Relaxed structures: amorphous Al0.8B0.2O0.6N0.6 on GaN

The learned potential PET-MAD made the insulator by melting and quenching. DFT then relaxed each cell, the stacks only partly.

A periodic stack with two interfaces, and hydrogen caps where the channel is cut (Al52B13Ga120H18N163O42), relaxed in r2SCAN:
408
Lattice="9.5674 5.5237 0 -9.5674 5.5237 0 0 0 48.2994" pbc="T T T"
Ga -6.375 5.579 0.017
Ga 3.206 5.556 0.022
Ga 4.706 2.876 0.146
Ga -3.22 5.581 0.057
Ga 1.611 8.345 0.098
N 0.027 1.808 0.583
N -4.79 4.602 0.621
N 1.585 4.648 0.64
N -1.574 4.68 0.572
N -0.035 7.433 0.608
N 3.228 7.402 0.594
N -3.11 1.865 0.65
N 3.147 1.872 0.668
N -7.918 4.638 0.683
N 4.819 4.719 0.703
N -3.265 7.405 0.695
N -1.593 10.119 0.658
Ga -3.179 1.841 2.584
Ga 0.009 1.833 2.556
Ga 3.174 1.842 2.606
Ga -7.968 4.614 2.612
Ga -4.789 4.597 2.576
Ga -1.586 4.615 2.564
Ga 1.59 4.608 2.575
Ga 4.792 4.628 2.624
Ga 7.971 4.602 2.585
Ga -3.195 7.372 2.622
Ga -0.013 7.369 2.573
Ga 3.203 7.368 2.574
N 0 0 3.237
N -4.784 2.762 3.237
N -1.595 2.762 3.237
N 1.595 2.762 3.237
N 4.784 2.762 3.237
N -6.378 5.524 3.237
N -3.189 5.524 3.237
N 0 5.524 3.237
N 3.189 5.524 3.237
N 6.378 5.524 3.237
N -1.595 8.286 3.237
N 1.595 8.286 3.237
Ga 0 0 5.194
Ga -4.784 2.762 5.194
Ga -1.595 2.762 5.194
Ga 1.595 2.762 5.194
Ga 4.784 2.762 5.194
Ga -6.378 5.524 5.194
Ga -3.189 5.524 5.194
Ga 0 5.524 5.194
Ga 3.189 5.524 5.194
Ga 6.378 5.524 5.194
Ga -1.595 8.286 5.194
Ga 1.595 8.286 5.194
N -3.189 1.841 5.834
N 0 1.841 5.834
N 3.189 1.841 5.834
N -7.973 4.603 5.834
N -4.784 4.603 5.834
N -1.595 4.603 5.834
N 1.595 4.603 5.834
N 4.784 4.603 5.834
N 7.973 4.603 5.834
N -3.189 7.365 5.834
N 0 7.365 5.834
N 3.189 7.365 5.834
Ga -3.189 1.841 7.792
Ga 0 1.841 7.792
Ga 3.189 1.841 7.792
Ga -7.973 4.603 7.792
Ga -4.784 4.603 7.792
Ga -1.595 4.603 7.792
Ga 1.595 4.603 7.792
Ga 4.784 4.603 7.792
Ga 7.973 4.603 7.792
Ga -3.189 7.365 7.792
Ga 0 7.365 7.792
Ga 3.189 7.365 7.792
N 0 0 8.432
N -4.784 2.762 8.432
N -1.595 2.762 8.432
N 1.595 2.762 8.432
N 4.784 2.762 8.432
N -6.378 5.524 8.432
N -3.189 5.524 8.432
N 0 5.524 8.432
N 3.189 5.524 8.432
N 6.378 5.524 8.432
N -1.595 8.286 8.432
N 1.595 8.286 8.432
Ga 0 0 10.389
Ga -4.784 2.762 10.389
Ga -1.595 2.762 10.389
Ga 1.595 2.762 10.389
Ga 4.784 2.762 10.389
Ga -6.378 5.524 10.389
Ga -3.189 5.524 10.389
Ga 0 5.524 10.389
Ga 3.189 5.524 10.389
Ga 6.378 5.524 10.389
Ga -1.595 8.286 10.389
Ga 1.595 8.286 10.389
N -3.189 1.841 11.029
N 0 1.841 11.029
N 3.189 1.841 11.029
N -7.973 4.603 11.029
N -4.784 4.603 11.029
N -1.595 4.603 11.029
N 1.595 4.603 11.029
N 4.784 4.603 11.029
N 7.973 4.603 11.029
N -3.189 7.365 11.029
N 0 7.365 11.029
N 3.189 7.365 11.029
H -3.189 1.841 12.049
H 0 1.841 12.049
H 3.189 1.841 12.049
H -7.973 4.603 12.049
H -1.595 4.603 12.049
H 4.784 4.603 12.049
H -3.189 7.365 12.049
H 0 7.365 12.049
H 3.189 7.365 12.049
H -3.189 1.841 16.009
H 0 1.841 16.009
H 3.189 1.841 16.009
H -7.973 4.603 16.009
H -1.595 4.603 16.009
H 4.784 4.603 16.009
H -3.189 7.365 16.009
H 0 7.365 16.009
H 3.189 7.365 16.009
N -3.189 1.841 17.029
N 0 1.841 17.029
N 3.189 1.841 17.029
N -7.973 4.603 17.029
N -4.784 4.603 17.029
N -1.595 4.603 17.029
N 1.595 4.603 17.029
N 4.784 4.603 17.029
N 7.973 4.603 17.029
N -3.189 7.365 17.029
N 0 7.365 17.029
N 3.189 7.365 17.029
Ga 0 0 17.669
Ga -4.784 2.762 17.669
Ga -1.595 2.762 17.669
Ga 1.595 2.762 17.669
Ga 4.784 2.762 17.669
Ga -6.378 5.524 17.669
Ga -3.189 5.524 17.669
Ga 0 5.524 17.669
Ga 3.189 5.524 17.669
Ga 6.378 5.524 17.669
Ga -1.595 8.286 17.669
Ga 1.595 8.286 17.669
N 0 0 19.626
N -4.784 2.762 19.626
N -1.595 2.762 19.626
N 1.595 2.762 19.626
N 4.784 2.762 19.626
N -6.378 5.524 19.626
N -3.189 5.524 19.626
N 0 5.524 19.626
N 3.189 5.524 19.626
N 6.378 5.524 19.626
N -1.595 8.286 19.626
N 1.595 8.286 19.626
Ga -3.189 1.841 20.266
Ga 0 1.841 20.266
Ga 3.189 1.841 20.266
Ga -7.973 4.603 20.266
Ga -4.784 4.603 20.266
Ga -1.595 4.603 20.266
Ga 1.595 4.603 20.266
Ga 4.784 4.603 20.266
Ga 7.973 4.603 20.266
Ga -3.189 7.365 20.266
Ga 0 7.365 20.266
Ga 3.189 7.365 20.266
N -3.189 1.841 22.223
N 0 1.841 22.223
N 3.189 1.841 22.223
N -7.973 4.603 22.223
N -4.784 4.603 22.223
N -1.595 4.603 22.223
N 1.595 4.603 22.223
N 4.784 4.603 22.223
N 7.973 4.603 22.223
N -3.189 7.365 22.223
N 0 7.365 22.223
N 3.189 7.365 22.223
Ga 0 0 22.863
Ga -4.784 2.762 22.863
Ga -1.595 2.762 22.863
Ga 1.595 2.762 22.863
Ga 4.784 2.762 22.863
Ga -6.378 5.524 22.863
Ga -3.189 5.524 22.863
Ga 0 5.524 22.863
Ga 3.189 5.524 22.863
Ga 6.378 5.524 22.863
Ga -1.595 8.286 22.863
Ga 1.595 8.286 22.863
N 0 0 24.82
N -4.784 2.762 24.82
N -1.595 2.762 24.82
N 1.595 2.762 24.82
N 4.784 2.762 24.82
N -6.378 5.524 24.82
N -3.189 5.524 24.82
N 0 5.524 24.82
N 3.189 5.524 24.82
N 6.378 5.524 24.82
N -1.595 8.286 24.82
N 1.595 8.286 24.82
Ga -0.004 1.852 25.442
Ga -4.789 4.598 25.466
Ga -1.6 4.61 25.462
Ga 1.593 4.61 25.469
Ga 4.788 4.614 25.468
Ga 7.96 4.596 25.456
Ga -6.377 7.357 25.478
Ga -3.186 7.362 25.458
Ga 0 7.36 25.474
Ga 3.185 7.361 25.466
Ga 6.384 7.36 25.481
Ga 1.6 10.111 25.452
N -0.002 1.865 27.387
N -4.836 4.559 27.404
N -1.635 4.623 27.398
N 1.587 4.593 27.426
N 4.803 4.616 27.413
N -0.01 7.317 27.426
N 3.176 7.317 27.402
N 6.407 7.344 27.446
N -3.203 7.353 27.389
N -1.611 10.092 27.396
N 1.588 10.058 27.394
N -6.383 7.328 27.5
Ga -0.002 11.036 27.919
Ga 1.591 2.762 28.024
Ga 4.797 2.778 28.016
Ga 4.765 8.228 28.046
Ga -1.59 2.817 28.058
Ga -6.425 5.454 28.078
Ga -3.253 5.506 28.084
Ga -0.04 5.482 28.092
Ga 3.203 5.493 28.092
Ga 6.409 5.5 28.139
Ga -1.601 8.245 28.057
Ga 1.591 8.196 28.101
N 0.047 0.033 29.798
O 5.059 3.019 29.864
N -3.602 5.64 29.921
O 1.397 2.87 29.953
N -1.492 2.968 30.026
O -6.61 5.022 30.009
N 3.217 5.401 30.022
N -1.625 8.218 30.009
N 4.765 8.173 29.962
N -0.091 5.35 30.056
N 6.525 5.541 30.142
N 1.55 8.06 30.064
Al -3.291 7.366 30.444
Al 0.036 1.784 30.465
Al -4.927 4.482 30.473
Al 1.316 9.877 30.534
Al -3.167 1.893 30.579
B -1.122 4.38 30.626
Al 1.641 4.555 30.615
Al -1.393 10.063 30.551
Al 3.219 7.215 30.736
Al 4.857 4.6 30.766
Al -0.095 7.313 30.754
O -0.052 9.552 31.787
N -1.469 4.604 32.028
N -0.245 1.562 32.231
O -4.66 4.367 32.206
O -3.435 7.166 32.19
O -3.119 2.163 32.322
O 1.601 4.812 32.387
N 4.696 4.25 32.542
Al -3.222 5.412 32.536
N 3.542 7.047 32.522
O -0.129 7.135 32.544
Al -1.533 2.817 32.742
Al 0.036 5.419 33.041
Al 4.824 8.224 33.07
B -0.024 0.623 33.165
Al 3.304 5.304 33.182
Al -3.807 8.526 33.323
Al -0.313 8.824 33.539
O -2.121 8.867 33.927
N 0.107 10.761 34.121
O -1.025 3.307 34.253
N -3.205 5.401 34.358
N -4.347 3.078 34.794
O 0.13 5.548 34.843
O -4.728 7.821 34.758
O 2.946 4.661 34.938
B -3.432 4.102 35.072
O 0.022 8.221 35.249
Al -1.59 5.545 35.382
Al -3.892 6.585 35.717
Al 4.24 3.674 35.766
Al 9.221 5.665 35.83
Al -1.845 8.726 35.757
Al -1.249 2.879 35.896
O 2.753 7.417 35.907
O -1.76 1.231 36.017
Al 1.4 4.765 35.999
O -2.191 7.046 36.118
N -2.512 4.146 36.237
O 5.92 4.118 36.167
Al 4.394 7.829 36.23
Al 1.164 7.548 36.501
N 0.37 3.33 36.595
N -1.242 9.978 36.907
Al 6.743 5.572 36.982
O -8.655 6.025 37.111
O 5.131 6.412 37.09
N 3.172 2.975 37.169
N -4.279 6.061 37.448
Al 1.444 2.154 37.468
N 1.142 5.728 37.682
O 1.322 8.778 37.791
N -4.927 3.315 37.853
Al -3.353 4.365 37.855
Al 0.154 10.093 38.045
B 3.446 3.65 38.296
Al -0.075 4.22 38.265
B -4.653 6.683 38.546
Al 2.928 8.883 38.583
Al 5.077 7.195 38.755
N -1.805 3.956 38.851
N 6.892 6.26 38.952
O 0.905 2.772 39.075
Al 2.268 5.737 39.344
N 3.646 4.378 39.39
O -7.08 4.8 39.571
B 6.831 5.132 39.677
N -5.033 7.15 39.747
N 3.253 7.332 39.674
O -0.335 10.36 39.664
Al -2.084 2.513 39.9
O -3.788 2.477 40.335
O 6.392 4.086 40.27
Al 4.772 3.328 40.503
Al -6.13 5.945 40.617
Al -8.556 5.019 40.665
Al 0.874 2.812 40.844
N 1.123 4.86 40.78
Al 4.198 8.24 41.022
O -0.898 2.456 41.307
N 1.777 1.141 41.371
O -5.224 4.609 41.388
B 0.7 5.91 41.503
O 0.367 7.036 42.008
O 4.454 3.018 42.181
N 1.255 9.942 42.36
B -7.954 5.792 42.66
N 4.431 7.953 42.804
Al -4.435 4.158 42.915
O -2.669 4.242 42.894
Al -1.494 2.775 43.004
Al 0.877 8.352 43.217
B 4.736 3.122 43.491
B 3.383 7.534 43.491
B -1.635 4.929 43.697
N -0.515 4.057 43.895
O -7.683 6.35 43.863
O -2.261 1.657 44.029
N 2.213 7.225 44.031
O 5.149 4.256 44.108
O -1.914 6.171 44.145
O -5.149 4.907 44.288
O -4.924 7.456 44.327
N -0.167 8.6 44.736
Al -6.264 6.251 44.768
Al -1.039 7.033 45.386
Al 0.073 3.889 45.634
Al -2.729 1.909 45.682
Al 4.979 4.876 45.742
Al 1.849 6.555 45.703
Al -1.58 9.853 45.736
Al -3.913 7.536 45.897
B 0.595 9.115 45.908
Al -4.719 4.517 45.959
N 0.16 5.78 46.225
N -4.226 2.849 46.346
N 1.722 3.172 46.322
B 2.987 3.823 46.344
N 3.208 5.356 46.309
N 6.609 5.593 46.295
N -2.23 8.177 46.345
O -1.287 2.858 46.427
O -6.213 5.519 46.421
O -3.637 5.851 46.502
O 1.602 8.258 46.493
N 0.027 10.263 46.508
N 4.382 3.22 46.576
Ga -4.678 2.74 48.186
Ga 1.577 2.78 48.211
Ga 0.041 5.618 48.184
Ga 0.039 10.976 48.24
Ga -1.535 2.811 48.294
Ga 6.453 5.564 48.272
Ga -1.701 8.3 48.261

A periodic stack with two interfaces, and hydrogen caps where the channel is cut (Al52B13Ga120H18N163O42), relaxed in r2SCAN:
408
Lattice="9.5674 5.5237 0 -9.5674 5.5237 0 0 0 48.5523" pbc="T T T"
Ga 0.064 5.486 0.032
Ga 3.22 5.569 0.001
Ga -4.736 2.796 0.096
Ga -3.138 5.547 0.07
Ga -1.604 8.28 0.103
Ga 1.6 8.289 0.096
N -0.032 1.81 0.64
N 1.639 4.589 0.636
N -4.786 4.661 0.604
N 6.35 7.291 0.631
N -3.249 7.394 0.607
N 1.587 10.13 0.587
N 3.143 1.848 0.653
N -1.549 4.605 0.687
N 4.723 4.593 0.657
N 7.941 4.591 0.655
N 0.017 7.341 0.67
N 3.212 7.407 0.678
Ga -0.005 1.837 2.582
Ga 3.184 1.844 2.58
Ga -7.974 4.614 2.571
Ga -4.792 4.618 2.584
Ga -1.583 4.598 2.614
Ga 1.606 4.596 2.595
Ga 4.781 4.603 2.585
Ga 7.965 4.615 2.585
Ga 6.38 7.343 2.575
Ga -3.208 7.374 2.59
Ga 0.002 7.359 2.62
Ga 3.196 7.366 2.622
N 0 0 3.237
N -4.784 2.762 3.237
N -1.595 2.762 3.237
N 1.595 2.762 3.237
N 4.784 2.762 3.237
N -6.378 5.524 3.237
N -3.189 5.524 3.237
N 0 5.524 3.237
N 3.189 5.524 3.237
N 6.378 5.524 3.237
N -1.595 8.286 3.237
N 1.595 8.286 3.237
Ga 0 0 5.194
Ga -4.784 2.762 5.194
Ga -1.595 2.762 5.194
Ga 1.595 2.762 5.194
Ga 4.784 2.762 5.194
Ga -6.378 5.524 5.194
Ga -3.189 5.524 5.194
Ga 0 5.524 5.194
Ga 3.189 5.524 5.194
Ga 6.378 5.524 5.194
Ga -1.595 8.286 5.194
Ga 1.595 8.286 5.194
N -3.189 1.841 5.835
N 0 1.841 5.835
N 3.189 1.841 5.835
N -7.973 4.603 5.835
N -4.784 4.603 5.835
N -1.595 4.603 5.835
N 1.595 4.603 5.835
N 4.784 4.603 5.835
N 7.973 4.603 5.835
N -3.189 7.365 5.835
N 0 7.365 5.835
N 3.189 7.365 5.835
Ga -3.189 1.841 7.792
Ga 0 1.841 7.792
Ga 3.189 1.841 7.792
Ga -7.973 4.603 7.792
Ga -4.784 4.603 7.792
Ga -1.595 4.603 7.792
Ga 1.595 4.603 7.792
Ga 4.784 4.603 7.792
Ga 7.973 4.603 7.792
Ga -3.189 7.365 7.792
Ga 0 7.365 7.792
Ga 3.189 7.365 7.792
N 0 0 8.432
N -4.784 2.762 8.432
N -1.595 2.762 8.432
N 1.595 2.762 8.432
N 4.784 2.762 8.432
N -6.378 5.524 8.432
N -3.189 5.524 8.432
N 0 5.524 8.432
N 3.189 5.524 8.432
N 6.378 5.524 8.432
N -1.595 8.286 8.432
N 1.595 8.286 8.432
Ga 0 0 10.389
Ga -4.784 2.762 10.389
Ga -1.595 2.762 10.389
Ga 1.595 2.762 10.389
Ga 4.784 2.762 10.389
Ga -6.378 5.524 10.389
Ga -3.189 5.524 10.389
Ga 0 5.524 10.389
Ga 3.189 5.524 10.389
Ga 6.378 5.524 10.389
Ga -1.595 8.286 10.389
Ga 1.595 8.286 10.389
N -3.189 1.841 11.029
N 0 1.841 11.029
N 3.189 1.841 11.029
N -7.973 4.603 11.029
N -4.784 4.603 11.029
N -1.595 4.603 11.029
N 1.595 4.603 11.029
N 4.784 4.603 11.029
N 7.973 4.603 11.029
N -3.189 7.365 11.029
N 0 7.365 11.029
N 3.189 7.365 11.029
H -3.189 1.841 12.049
H 0 1.841 12.049
H 3.189 1.841 12.049
H -7.973 4.603 12.049
H -1.595 4.603 12.049
H 4.784 4.603 12.049
H -3.189 7.365 12.049
H 0 7.365 12.049
H 3.189 7.365 12.049
H -3.189 1.841 16.009
H 0 1.841 16.009
H 3.189 1.841 16.009
H -7.973 4.603 16.009
H -1.595 4.603 16.009
H 4.784 4.603 16.009
H -3.189 7.365 16.009
H 0 7.365 16.009
H 3.189 7.365 16.009
N -3.189 1.841 17.029
N 0 1.841 17.029
N 3.189 1.841 17.029
N -7.973 4.603 17.029
N -4.784 4.603 17.029
N -1.595 4.603 17.029
N 1.595 4.603 17.029
N 4.784 4.603 17.029
N 7.973 4.603 17.029
N -3.189 7.365 17.029
N 0 7.365 17.029
N 3.189 7.365 17.029
Ga 0 0 17.669
Ga -4.784 2.762 17.669
Ga -1.595 2.762 17.669
Ga 1.595 2.762 17.669
Ga 4.784 2.762 17.669
Ga -6.378 5.524 17.669
Ga -3.189 5.524 17.669
Ga 0 5.524 17.669
Ga 3.189 5.524 17.669
Ga 6.378 5.524 17.669
Ga -1.595 8.286 17.669
Ga 1.595 8.286 17.669
N 0 0 19.626
N -4.784 2.762 19.626
N -1.595 2.762 19.626
N 1.595 2.762 19.626
N 4.784 2.762 19.626
N -6.378 5.524 19.626
N -3.189 5.524 19.626
N 0 5.524 19.626
N 3.189 5.524 19.626
N 6.378 5.524 19.626
N -1.595 8.286 19.626
N 1.595 8.286 19.626
Ga -3.189 1.841 20.266
Ga 0 1.841 20.266
Ga 3.189 1.841 20.266
Ga -7.973 4.603 20.266
Ga -4.784 4.603 20.266
Ga -1.595 4.603 20.266
Ga 1.595 4.603 20.266
Ga 4.784 4.603 20.266
Ga 7.973 4.603 20.266
Ga -3.189 7.365 20.266
Ga 0 7.365 20.266
Ga 3.189 7.365 20.266
N -3.189 1.841 22.223
N 0 1.841 22.223
N 3.189 1.841 22.223
N -7.973 4.603 22.223
N -4.784 4.603 22.223
N -1.595 4.603 22.223
N 1.595 4.603 22.223
N 4.784 4.603 22.223
N 7.973 4.603 22.223
N -3.189 7.365 22.223
N 0 7.365 22.223
N 3.189 7.365 22.223
Ga 0 0 22.863
Ga -4.784 2.762 22.863
Ga -1.595 2.762 22.863
Ga 1.595 2.762 22.863
Ga 4.784 2.762 22.863
Ga -6.378 5.524 22.863
Ga -3.189 5.524 22.863
Ga 0 5.524 22.863
Ga 3.189 5.524 22.863
Ga 6.378 5.524 22.863
Ga -1.595 8.286 22.863
Ga 1.595 8.286 22.863
N 0 0 24.82
N -4.784 2.762 24.82
N -1.595 2.762 24.82
N 1.595 2.762 24.82
N 4.784 2.762 24.82
N -6.378 5.524 24.82
N -3.189 5.524 24.82
N 0 5.524 24.82
N 3.189 5.524 24.82
N 6.378 5.524 24.82
N -1.595 8.286 24.82
N 1.595 8.286 24.82
Ga 7.968 4.609 25.44
Ga -3.18 1.845 25.47
Ga -0.001 1.852 25.45
Ga -7.966 4.599 25.455
Ga -4.782 4.601 25.485
Ga -1.617 4.614 25.488
Ga 1.603 4.61 25.453
Ga 4.785 4.603 25.477
Ga -6.366 7.366 25.489
Ga -3.2 7.359 25.487
Ga 0.007 7.354 25.451
Ga 3.197 7.358 25.463
N -3.139 1.868 27.425
N 0.019 1.886 27.392
N -4.803 4.58 27.437
N 1.625 4.616 27.39
N 4.807 4.622 27.405
N 7.98 4.615 27.376
N -1.678 4.652 27.442
N 0.021 7.312 27.402
N 3.224 7.346 27.406
N -3.192 7.374 27.441
N 1.606 10.106 27.396
N -6.336 7.362 27.465
Ga -1.577 8.278 27.924
Ga 0.02 0.027 27.971
Ga 1.64 2.786 28.002
Ga -0.016 5.44 28.027
Ga 1.625 8.242 28.022
Ga 4.81 8.269 28.038
Ga -1.563 2.832 28.073
Ga -6.374 5.514 28.069
Ga 3.225 5.51 28.1
Ga 6.39 5.546 28.055
Ga 4.823 2.792 28.173
Ga -3.3 5.575 28.231
O -1.212 8.445 29.772
N 0.045 0.057 29.886
O 1.445 2.942 29.861
O -6.603 5.367 29.932
O 4.87 7.904 29.912
N -1.471 2.962 30.045
O 4.874 3.08 29.954
N -0.071 5.319 29.969
N 3.255 5.494 30.049
N 6.515 5.588 30
O -3.822 5.749 29.962
N 1.64 8.142 29.969
Al 0.003 7.224 30.386
Al -1.49 10.135 30.368
Al 1.501 10.005 30.464
Al -3.067 1.921 30.633
Al 0.146 1.859 30.55
B -1.08 4.337 30.608
Al 4.913 4.656 30.631
Al 3.279 7.295 30.645
Al 1.771 4.531 30.733
Al -5.176 5.677 31.09
N -1.457 4.659 31.993
O -5.146 4.253 32.079
O -1.443 9.944 32.124
B -0.97 5.938 32.243
N -0.447 7.153 32.182
N 0.486 1.878 32.292
N 1.394 9.925 32.317
O 5.307 4.869 32.414
O -6.031 6.694 32.414
N -2.91 1.781 32.481
N 3.343 7.378 32.498
N 1.823 4.65 32.559
Al -7.818 6.235 32.788
Al 3.003 9.15 32.823
Al 6.985 5.527 32.914
Al -0.156 8.91 32.881
Al 0.675 3.418 33.21
Al -2.079 3.28 33.371
Al 5.027 7.499 33.484
Al 2.446 6.074 33.555
B 4.665 4.616 33.698
O 4.505 3.336 34.018
Al -5.702 7.253 34.208
O -3.599 3.393 34.351
N -0.603 3.556 34.454
N 4.287 5.831 34.469
O -7.405 6.429 34.495
O 7.128 5.197 34.578
N -0.384 8.58 34.635
O 2.956 9.184 34.593
N 1.385 6.637 35.016
N -4.914 5.913 35.38
B 0.243 7.56 35.434
Al -1.647 9.526 35.44
Al -6.629 5.21 35.492
Al -3.574 4.645 35.691
Al -0.664 4.619 35.855
Al 2.175 8.284 35.902
N 3.555 2.276 36.311
N -2.104 5.492 36.382
Al 4.275 5.833 36.379
B -5.116 6.706 36.642
B 3.14 3.404 36.782
O -7.275 4.381 36.879
N 0.409 7.719 36.877
O -4.086 3.625 37.045
Al 1.587 6.097 36.957
O -1.959 9.247 37.09
N 2.983 4.682 37.206
N 3.167 7.347 37.153
O 0.251 4.978 37.376
N 5.654 6.086 37.561
N -4.707 6.342 37.936
Al 4.92 7.702 37.899
Al -1.303 5.756 38.091
Al 6.589 4.686 38.242
Al -0.579 8.634 38.242
Al 2.628 8.909 38.313
Al -4.116 4.728 38.495
O 5.324 3.652 38.949
Al 3.61 4.296 39.07
N -2.335 4.572 39.145
N -5.31 3.409 39.241
O 1.092 8.932 39.16
Al -4.983 7.502 39.311
O -1.499 10.046 39.3
N -0.997 7.176 39.429
O 3.046 2.736 39.515
B -2.167 3.36 39.605
O -2.22 2.156 40.024
O 3.297 5.644 40.079
Al 0.681 7.906 40.532
N -4.12 6.488 40.658
Al -2.33 7.065 40.844
Al 3.992 8.572 40.992
Al -1.524 9.841 41.018
B 2.936 6.111 41.294
N 2.401 7.567 41.329
B -4.742 5.592 41.424
O -2.793 8.706 41.602
O -0.232 8.798 41.748
Al -2.474 1.855 41.787
O 5.334 7.788 42.03
N -5.324 4.59 42.085
N 7.657 5.668 42.217
O -1.443 6.309 42.168
N -1.569 3.212 42.61
N 2.946 5.581 42.604
Al 6.494 4.254 43.082
Al 2.308 7.231 43.194
Al -4.605 3.467 43.355
Al -1.674 4.962 43.376
Al -0.802 7.725 43.392
Al 8.991 5.33 43.547
B 3.53 4.708 43.563
B -0.748 2.853 43.661
N 4.89 4.431 43.909
O -8.486 5.043 44.041
O 0.812 7.352 43.968
N -1.591 9.353 44.188
O -0.529 1.597 44.273
O 3.642 8.065 44.254
O -0.222 3.99 44.361
O -3.352 4.153 44.375
O -1.619 6.397 44.493
O 2.683 4.261 44.65
Al 1.14 4.211 45.491
Al 4.454 4.347 45.73
Al -8.188 5.181 45.695
Al 3.619 7.697 45.979
Al -1.808 9.68 45.987
Al -0.403 1.732 46.081
Al -3.058 3.816 46.081
Al -1.275 6.45 46.147
B 2.706 1.908 46.485
N 1.363 2.596 46.503
N 9.289 5.403 46.562
N 0.506 5.733 46.605
N -6.784 5.986 46.582
N 3.148 5.96 46.593
B 1.749 6.502 46.57
N -1.724 2.76 46.683
O 3.867 2.773 46.677
O -4.646 3.067 46.734
N 6.099 4.682 46.657
O 1.872 7.963 46.689
O -2.668 5.452 46.805
O -1.398 8.091 46.81
Ga 6.312 5.42 48.375
Ga -6.406 5.576 48.429
Ga -1.637 2.741 48.535
Ga 1.523 2.751 48.538
Ga 4.7 2.794 48.491
Ga 9.505 5.488 48.491
